Relaxed crystal structures

PdSe2Br6 (P-1), relaxed in r2SCAN+rVV10:
{"group": "P-1", "cell": {"a": 4.437, "b": 6.68, "c": 9.682, "alpha": 86.37, "beta": 73.21, "gamma": 81.29}, "sites": [["Pd", "1a", 0, 0, 0], ["Se", "2i", 1.1517, -0.0584, 0.2202], ["Br", "2i", 0.6951, 0.7185, 0.0107], ["Br", "2i", -0.0093, 0.634, 0.3238], ["Br", "2i", 0.7315, 0.1715, 0.3692]]}

CsLiPdBr6 (F-43m), relaxed in r2SCAN+rVV10:
{"group": "F-43m", "cell": {"a": 10.45}, "sites": [["Pd", "4a", 0, 0, 0], ["Li", "4b", 0.5, 0.5, 0.5], ["Cs", "4c", 0.25, 0.25, 0.25], ["Br", "24f", 0.2384, 0, 0]]}

KPdBr4F (P4/mcc), relaxed in r2SCAN+rVV10:
{"group": "P4/mcc", "cell": {"a": 6.794, "c": 8.207}, "sites": [["Pd", "2b", 0, 0, 0], ["F", "2a", 0, 0, 0.25], ["K", "2c", 0.5, 0.5, 0.25], ["Br", "8m", 0.3221, 0.1698, 0]]}

CaPdBr6 (R-3), relaxed in r2SCAN+rVV10:
{"group": "R-3", "cell": {"a": 6.519, "c": 18.334}, "sites": [["Pd", "3a", 0, 0, 0], ["Ca", "3b", 0, 0, 0.5], ["Br", "18f", 0.3299, 0.2929, 0.0777]]}

BaPdBr6 (R-3), relaxed in r2SCAN:
{"group": "R-3", "cell": {"a": 10.077, "c": 8.297}, "sites": [["Pd", "3a", 0, 0, 0], ["Ba", "3b", 0, 0, 0.5], ["Br", "18f", 0.1583, 0.2245, 0.1781]]}

BaPdBr6 (R-3), relaxed in r2SCAN:
{"group": "R-3", "cell": {"a": 6.846, "c": 19.243}, "sites": [["Pd", "3a", 0, 0, 0], ["Ba", "3b", 0, 0, 0.5], ["Br", "18f", 0.3278, 0.254, 0.0741]]}
